Relaxed structures: amorphous In69Zn23Ge8 oxide

A learned potential made each cell by melting and quenching, and DFT then relaxed it at 0 K.

A cell of the glass, with its volume free (Ge3In28O57Zn9), relaxed in r2SCAN+rVV10:
97
Lattice="10.7986 0 0 0 10.7986 0 0 0 10.7986" pbc="T T T"
O 5.133 4.881 0.059
In 8.774 6.428 0.071
O 8.238 3.066 0.187
In 2.844 9.297 0.159
O 1.899 0.768 0.296
Zn 3.861 1.671 0.666
In 5.601 6.9 0.658
Zn 8.635 1.225 0.976
O 10.622 2.196 1.03
O 10.126 5.091 1.034
In 6.519 3.777 1.151
O 10.121 10.501 1.183
O 5.766 1.888 1.34
O 9.696 7.857 1.325
O 7.306 5.833 1.407
O 2.032 5.951 1.585
O 6.762 9.198 1.605
Ge 0.908 0.325 1.746
Ge 10.018 3.6 1.952
O 1.657 9.499 2.009
O 3.131 3.318 2.255
O 4.546 7.217 2.404
In 8.693 9.389 2.429
In 0.188 6.42 2.463
In 5.937 0.111 2.581
O 3.884 0.608 2.658
O 8.031 0.623 2.843
O 8.428 3.389 2.752
In 3.622 5.344 2.76
O 5.562 4.414 3.017
Zn 4.716 2.583 3.072
O 0.308 3.991 3.325
O 0.858 0.852 3.41
Zn 1.772 2.684 3.434
In 7.431 5.331 3.461
O 9.337 6.068 3.852
O 1.066 7.147 4.133
In 0.99 9.205 4.128
O 9.577 9.035 4.25
O 5.814 1.79 4.443
In 4.715 7.875 4.404
O 5.63 9.778 4.367
In 3.621 0.129 4.646
In 7.922 2.092 4.59
O 6.652 6.826 4.733
O 3.805 5.92 4.879
O 2.913 9.048 4.871
O 2.62 2.024 5.126
Zn 8.616 7.442 5.16
O 7.494 4.127 5.281
In 9.917 4.602 5.306
O 9.849 2.524 5.473
Zn 2.041 6.459 5.609
Zn 4.7 2.296 5.932
In 5.677 5.262 5.898
In 0.767 1.573 6.032
Zn 9.309 10.011 5.981
O 0.452 10.296 6.032
O 7.907 0.565 6.236
O 1.005 4.884 6.345
In 6.187 9.851 6.406
O 4.489 0.487 6.578
O 9.297 6.21 6.626
O 5.026 8.081 6.637
O 7.995 8.685 6.699
O 4.349 3.822 6.9
O 1.644 7.558 7.276
Zn 1.243 9.511 7.694
In 2.3 3.993 7.772
O 6.167 5.72 7.835
O 1.611 2.024 7.91
In 0.075 6.276 8.006
In 7.738 7.022 8.008
In 3.697 7.704 8.125
In 7.976 0.882 8.319
O 6.173 10.518 8.444
O 6.925 2.832 8.551
O 3.41 5.6 8.639
O 2.934 9.701 8.646
In 4.158 0.584 8.662
O 9.577 2.348 8.655
In 5.15 4.175 8.903
O 10.771 10.508 8.874
O 9.569 7.554 9.145
O 8.641 5.189 9.155
Ge 8.393 3.5 9.285
O 0.926 4.832 9.262
O 3.945 2.454 9.546
In 0.513 1.607 9.649
O 7 7.662 9.997
O 8.228 0.031 10.229
O 4.005 7.636 10.29
O 1.305 8.011 10.267
In 10.312 9.109 10.341
In 2.251 6.078 10.387
In 6.467 9.691 10.358
O 4.546 10.543 10.756

A cell of the glass, with its volume free (Ge3In28O58Zn10), relaxed in r2SCAN+rVV10:
99
Lattice="10.8559 0 0 0 10.8559 0 0 0 10.8559" pbc="T T T"
O 4.024 2.062 0.414
In 9.122 6.422 0.439
Zn 8.598 0.871 0.537
In 3.337 9.752 0.498
Ge 5.741 5.825 0.809
In 6.911 8.889 0.809
In 10.615 3.588 0.864
In 0.108 9.563 0.929
O 1.606 8.08 1.123
O 9.184 8.305 1.075
In 5.696 1.164 1.299
O 4.106 5.545 1.424
Zn 2.329 2.099 1.543
O 1.967 0.119 1.61
O 4.439 8.457 1.83
O 7.365 10.779 1.82
O 9.064 2.315 1.851
O 9.601 5.082 1.945
O 7.156 5.706 1.86
O 6.196 2.837 2.533
Zn 7.905 3.794 2.529
In 2.959 7.192 2.522
O 0.698 3.094 2.751
O 10.183 10.374 2.757
O 4.645 0.199 2.898
O 7.147 8.341 2.973
O 3.365 2.592 3.349
O 1.888 5.691 3.276
In 10.265 1.56 3.425
Zn 8.19 10.044 3.385
In 10.785 5.085 3.638
In 5.289 9.191 3.593
In 2.708 0.364 3.661
Ge 5.043 3.023 3.835
In 7.953 6.562 3.758
O 2.055 8.974 3.806
O 8.483 4.565 4.239
Zn 2.786 4.411 4.34
O 4.846 4.722 4.289
O 10.022 7.099 4.329
In 0.012 9.109 4.335
O 4.071 7.641 4.611
O 0.994 0.939 4.723
O 9.085 9.887 5.12
O 6.294 10.013 5.177
O 5.584 2.216 5.318
O 9.619 2.206 5.472
O 0.679 4.736 5.521
Zn 5.146 6.244 5.511
Ge 2.853 8.699 5.509
O 3.419 10.421 5.505
O 7.024 6.855 5.61
Zn 5.126 0.393 6.04
In 0.937 2.65 5.962
Zn 8.439 3.721 5.983
O 2.971 3.434 6.07
O 1.064 8.527 6.144
Zn 9.482 0.52 6.415
In 10.666 6.706 6.395
In 7.523 8.91 6.381
O 9.291 5.18 7.017
In 5.06 3.313 7.058
O 4.569 5.564 7.226
O 3.36 8.384 7.195
O 9.148 7.912 7.428
O 7.052 3.875 7.536
O 8.039 10.687 7.554
In 2.556 4.751 7.713
In 7.592 6.252 7.722
O 0.069 0.094 7.758
O 5.166 1.064 7.872
O 0.844 3.138 7.988
O 0.996 6.126 8.034
O 6.367 7.948 7.983
In 1.825 9.52 8.195
O 3.758 3.246 8.706
In 10.367 4.665 8.739
In 4.553 7.287 8.72
In 9.511 9.588 8.812
In 6.537 0.057 9.053
Zn 3.827 1.398 9.318
In 0.587 1.535 9.381
O 2.319 0.262 9.467
In 7.477 3.532 9.62
O 8.332 5.52 9.596
O 3.164 5.764 9.59
O 0.369 8.688 9.569
O 3.128 8.47 9.718
O 9.598 3.018 9.859
O 7.87 9.702 10.035
In 1.549 7.003 10.118
O 7.038 1.677 10.396
O 10.24 0.273 10.585
O 5.816 4.433 10.56
O 0.104 5.548 10.592
In 3.656 4.044 10.688
O 5.988 7.244 10.657
O 5.263 10.37 10.737
O 1.542 2.98 10.813

A cell of the glass, with its volume free (Ge4In28O59Zn9), relaxed in r2SCAN+rVV10:
100
Lattice="10.8363 0 0 0 10.8363 0 0 0 10.8363" pbc="T T T"
O 6.267 1.235 0.015
In 4.982 6.172 0.091
O 1.445 8.046 0.106
O 3.587 10.511 0.245
O 0.873 0.144 0.286
O 9.175 10.763 0.306
Ge 3.712 3.513 0.554
O 4.232 8.046 0.683
In 9.503 4.541 0.762
O 6.875 9.328 0.842
O 9.465 7.881 0.892
O 3.271 5.224 0.993
Zn 4.96 0.477 1.32
O 0.306 5.629 1.318
O 2.207 2.932 1.412
In 6.957 2.601 1.539
O 10.366 2.57 1.491
O 6.487 6.535 1.541
In 2.497 9.06 1.539
O 4.859 2.742 1.765
Zn 8.296 10.247 1.976
In 1.099 1.173 2.098
In 5.591 8.44 2.361
O 8.153 4.126 2.45
In 1.631 4.651 2.617
In 10.459 7.521 2.62
O 0.74 9.427 2.695
O 7.856 1.233 2.829
O 2.993 0.725 2.863
O 5.447 10.482 3.012
O 3.519 8.424 3.335
In 7.297 5.821 3.406
Zn 4.078 2.289 3.511
In 9.381 2.633 3.524
O 1.479 6.658 3.474
O 9 9.244 3.456
O 9.301 6.283 3.949
O 0.139 1.254 3.966
O 6.795 7.802 3.981
O 2.9 3.753 4.105
O 0.178 3.986 4.063
Zn 6.622 0.656 4.312
In 3.601 10.269 4.378
O 6.004 4.706 4.568
In 10.676 10.034 4.574
Ge 2.427 7.444 4.776
O 5.309 2.005 5.012
Ge 8.024 8.646 4.996
In 1.417 2.6 5.286
O 1.856 9.075 5.32
O 8.405 2.521 5.424
O 4.008 6.862 5.359
In 4.011 4.803 5.51
In 10.523 5.553 5.504
O 7.666 10.362 5.48
O 2.458 0.856 5.722
O 9.679 8.359 5.69
O 4.801 10.195 6.018
In 6.672 3.475 6.106
O 1.513 6.419 6.082
O 10.61 0.137 6.464
O 7.162 8.005 6.605
O 0.056 3.501 6.681
In 4.217 1.198 6.852
O 2.962 3.381 6.921
Zn 6.479 9.885 6.933
In 9.56 1.809 7.042
O 5.266 5.09 7.202
In 5.349 7.176 7.242
In 1.546 10.156 7.177
O 9.701 6.123 7.424
Zn 9.531 8.171 7.589
O 5.593 2.464 7.727
O 7.963 3.894 7.87
Zn 1.847 7.124 7.94
O 3.594 7.993 8.04
O 0.58 8.669 8.33
O 3.138 10.832 8.319
In 1.33 3.711 8.396
Zn 4.284 3.975 8.458
Ge 9.092 5.014 8.625
O 8.47 1.256 8.721
O 5.894 10.231 8.68
O 0.614 1.72 8.84
O 2.157 5.515 9.031
O 8.735 8.811 9.22
In 6.853 2.664 9.316
O 5.905 7.311 9.424
O 10.374 4.138 9.514
In 4.364 9.136 9.585
O 3.13 2.867 9.783
In 2.329 0.951 9.929
In 7.503 10.501 9.896
O 8.396 5.705 10.088
O 5.229 4.144 10.325
In 9.967 1.708 10.379
In 10.572 9.141 10.409
In 7.685 7.57 10.686
O 8.245 3.048 10.789
Zn 1.607 6.154 10.751

A cell of the glass, with its volume free (Ge3In28O57Zn9), relaxed in r2SCAN+rVV10:
97
Lattice="10.8061 0 0 0 10.8061 0 0 0 10.8061" pbc="T T T"
O 2.322 5.849 0.131
O 8.161 0.417 0.316
O 5.267 0.555 0.278
In 3.829 7.41 0.513
In 1.137 9.371 0.546
O 3.23 2.874 0.558
In 6.743 9.684 0.606
In 9.904 3.753 0.744
O 0.061 7.608 0.672
In 6.525 5.32 0.848
O 2.225 0.358 1.019
O 6.316 3.257 1.114
O 8.527 5.516 1.316
O 5.112 8.742 1.599
In 4.702 1.872 1.907
In 1.168 6.354 1.935
O 2.475 7.991 2.04
In 8.984 0.306 2.347
O 9.324 2.412 2.326
O 5.443 6.22 2.326
O 0.007 4.702 2.44
O 7.855 9.304 2.47
O 0.111 10.104 2.465
Zn 7.427 2.908 2.756
Zn 6.459 7.86 2.8
O 6.621 1.207 3.058
In 1.835 0.288 3.167
O 3.925 0.311 3.208
In 9.037 6.073 3.348
O 4.553 3.412 3.365
Zn 0.004 3.065 3.507
In 3.821 8.676 3.486
O 0.079 7.138 3.648
O 1.663 2.212 3.685
O 7.453 4.49 3.85
In 5.418 5.234 4.138
O 7.561 7.266 4.316
Zn 0.105 9.004 4.251
O 9.229 0.165 4.487
O 2.096 9.402 4.531
In 5.456 0.563 4.642
O 5.615 9.272 4.558
In 3.11 3.201 4.816
O 4.243 6.981 4.819
In 7.904 9.315 4.774
O 2.065 4.974 5.097
O 10.101 2.913 5.331
O 9.49 5.677 5.422
Zn 0.623 6.194 5.35
Zn 8.399 4.093 5.461
O 9.725 8.729 5.924
O 4.318 1.69 5.982
O 4.848 4.397 6.008
O 7.032 0.15 6.08
Zn 5.134 8.308 6.203
In 8.955 1.203 6.286
Zn 2.255 8.88 6.488
O 1.972 2.657 6.595
In 3.362 5.864 6.583
Ge 0.35 3.174 6.78
In 8.803 7.069 6.806
O 1.022 10.427 6.82
O 7.725 3.013 6.883
O 1.576 7.133 6.905
In 2.673 0.805 7.121
O 7.1 8.526 7.078
In 5.623 2.854 7.242
O 3.858 9.863 7.266
O 10.733 4.724 7.454
O 4.646 7.133 7.624
O 10.203 2.087 7.821
Ge 6.942 10.259 7.824
In 10.462 9.492 7.997
O 8.665 10.698 8.111
O 7.778 5.847 8.175
O 2.635 4.863 8.327
O 6.058 0.961 8.364
In 8.921 4.093 8.466
O 10.104 7.502 8.57
In 1.028 6.066 8.867
In 6.247 7.179 8.855
O 2.828 1.172 9.199
O 5.467 3.465 9.196
O 6.101 9.383 9.26
In 4.177 10.322 9.464
Zn 9.701 1.07 9.833
O 0.052 10.314 9.853
O 8.563 2.845 10.048
In 3.729 4.399 9.981
O 10.206 5.141 9.979
O 2.881 8.838 10.117
In 6.655 1.952 10.238
O 5.096 6.026 10.309
In 9.23 6.958 10.503
O 0.431 2.33 10.634
Ge 2.051 1.707 10.718
O 7.308 7.582 10.702

A cell of the glass, with its volume free (Ge3In28O58Zn10), relaxed in r2SCAN+rVV10:
99
Lattice="10.9573 0 0 0 10.9573 0 0 0 10.9573" pbc="T T T"
Zn 7.789 6.449 0.001
In 4.884 2.394 0.065
O 5.814 6.789 0.102
O 8.808 4.859 0.241
O 9.945 10.288 0.312
O 3.387 3.908 0.369
O 0.206 6.625 0.528
O 0.692 1.556 0.552
O 4.869 9.645 0.62
O 7.855 1.939 0.74
O 8.072 8.239 0.685
O 6.095 3.901 0.938
In 9.688 1.322 1.371
In 1.606 7.843 1.493
O 3.91 1.248 1.645
In 2.081 2.861 1.701
In 6.237 8.361 1.7
In 10.248 5.136 1.778
In 4.678 5.208 1.823
Ge 3.84 10.456 1.83
In 9.364 9.14 2.091
O 2.186 9.942 2.094
Zn 7.491 3.128 2.221
O 3.152 6.788 2.511
O 9.606 3.113 2.583
O 1.02 4.455 2.705
O 5.889 6.627 2.849
O 0.094 8.369 2.927
O 10.083 0.082 3.009
O 7.533 9.369 3.037
O 3.626 3.879 3.138
O 9.016 6.206 3.102
O 4.668 9.562 3.136
Zn 1.057 10.767 3.414
O 1.637 1.729 3.514
O 6.874 3.674 3.941
Zn 2.414 5.378 3.966
In 0.059 3.219 4.205
In 4.579 7.54 4.19
O 7.659 1.058 4.317
Zn 10.189 7.15 4.266
In 6.275 10.406 4.305
O 5.181 1.246 4.434
Zn 7.926 5.31 4.409
In 3.403 2.37 4.595
O 1.087 6.685 4.849
In 9.531 0.413 4.99
Ge 6.512 2.347 5.051
O 0.522 10.098 5.239
O 1.733 3.97 5.425
O 9.732 4.532 5.389
O 3.697 6.18 5.43
O 5.672 8.787 5.414
Zn 1.475 8.373 5.504
O 10.668 1.92 5.918
O 6.861 5.779 5.922
O 5.003 3.124 6.03
O 9.75 7.206 6.287
O 2.835 1.26 6.448
In 0.342 5.605 6.474
O 7.43 2.35 6.604
In 4.986 5.119 6.602
O 8.909 10.681 6.783
In 9.24 3.273 7.048
Zn 9.528 8.917 7.096
O 2.357 9.016 7.067
In 1.212 10.79 7.087
In 1.601 2.783 7.153
Zn 5.897 9.087 7.216
O 5.663 0.112 7.57
In 7.874 6.511 7.561
In 4.508 1.904 7.818
O 0.112 3.952 7.916
O 7.636 8.568 7.876
In 7.639 0.785 8.096
O 3.301 3.76 8.087
O 5.724 5.927 8.406
O 1.033 6.246 8.397
O 8.523 4.704 8.455
O 10.912 9.442 8.592
O 1.07 1.16 8.686
In 1.839 8.08 8.841
O 4.783 8.571 8.803
O 9.123 2.094 8.966
O 6.094 2.483 9.234
O 8.981 7.092 9.417
Ge 4.931 6.986 9.547
O 3.877 1.016 9.716
Zn 10.905 2.479 9.681
In 2.373 4.747 9.665
In 10.342 5.58 9.672
In 5.253 10.422 9.681
In 8.79 9.146 9.812
O 7.323 10.613 9.826
O 3.246 6.622 9.875
In 7.754 3.385 10.093
In 0.859 10.723 10.356
O 0.605 4.073 10.557
O 1.988 9.041 10.638

A cell of the glass, with its volume free (Ge3In28O57Zn9), relaxed in r2SCAN+rVV10:
97
Lattice="10.8946 0 0 0 10.8946 0 0 0 10.8946" pbc="T T T"
O 3.088 9.324 0.147
O 6.291 6.147 0.242
O 0.327 8.485 0.182
O 3.472 6.43 0.328
O 8.746 10.656 0.378
O 4.134 3.635 0.513
In 10.676 4.69 0.492
Ge 4.656 10.059 0.59
O 7.069 2.715 0.715
O 1.093 0.336 0.966
O 1.562 3.465 1.05
In 1.944 7.597 1.047
O 9.768 2.818 1.214
In 7.898 7.221 1.282
O 8.93 5.445 1.441
In 10.326 9.888 1.434
In 4.768 5.304 1.605
O 0.838 6.027 1.945
In 8.007 3.776 2.205
Zn 2.488 10.442 2.249
In 0.488 1.943 2.259
O 4.458 10.168 2.321
O 9.283 8.43 2.474
Zn 1.789 4.534 2.731
O 1.592 8.792 2.901
O 6.867 7.683 3.01
O 6.146 4.579 3.05
O 4.122 6.717 3.139
O 10.126 0.343 3.159
Zn 0.033 6.773 3.538
O 1.889 0.803 3.562
O 0.37 3.466 3.736
O 3.303 3.941 3.701
O 7.984 2.671 3.944
Zn 5.532 10.428 3.92
Ge 8.24 8.434 4.009
O 7.407 10.126 4.031
Zn 3.202 2.078 4.221
In 5.871 6.347 4.295
O 9.181 6.681 4.261
In 2.976 8.027 4.373
O 4.96 1.301 4.535
In 8.57 0.822 4.636
In 0.457 10.379 4.673
In 6.071 3.041 4.803
O 1.555 6.534 4.812
O 9.543 9.194 5.185
O 4.466 9.369 5.255
In 2.897 5.057 5.426
O 7.153 7.766 5.551
In 0.397 2.81 5.669
O 6.716 4.881 5.723
In 8.651 5.537 5.819
O 1.891 9.404 5.806
O 4.388 6.499 5.942
O 10.282 0.931 5.978
O 2.178 1.671 5.987
Zn 3.301 10.872 6.051
O 4.418 3.595 6.211
O 7.329 1.723 6.358
O 9.778 3.986 6.638
O 1.572 4.207 6.863
In 5.36 8.209 6.85
In 8.622 8.53 6.95
In 5.356 4.913 7.537
In 6.073 0.64 7.596
In 3.072 2.641 7.625
O 8.884 6.561 7.594
O 4.078 0.716 7.686
O 6.779 9.547 7.701
In 8.422 2.867 7.804
In 1.925 8.663 7.795
Zn 10.503 0.34 7.967
In 0.202 5.231 8.153
O 0.514 7.288 8.17
O 6.042 6.725 8.349
O 3.86 8.353 8.339
O 9.451 9.649 8.461
O 1.328 10.514 8.471
O 6.942 4.026 8.593
O 9.775 1.838 8.919
O 3.797 4.255 8.859
O 6.983 0.975 9.415
In 7.778 5.83 9.401
O 2.16 2.344 9.515
Zn 10.261 8.109 9.507
O 9.582 4.743 9.555
In 7.66 9.786 9.734
O 1.379 5.065 9.94
In 4.813 7.325 9.958
In 2.262 0.361 10.119
O 8.409 7.762 10.197
Ge 2.662 3.87 10.375
O 4.333 0.73 10.749
In 8.647 1.737 10.693
Zn 5.451 2.307 10.815
O 5.907 9.056 10.793
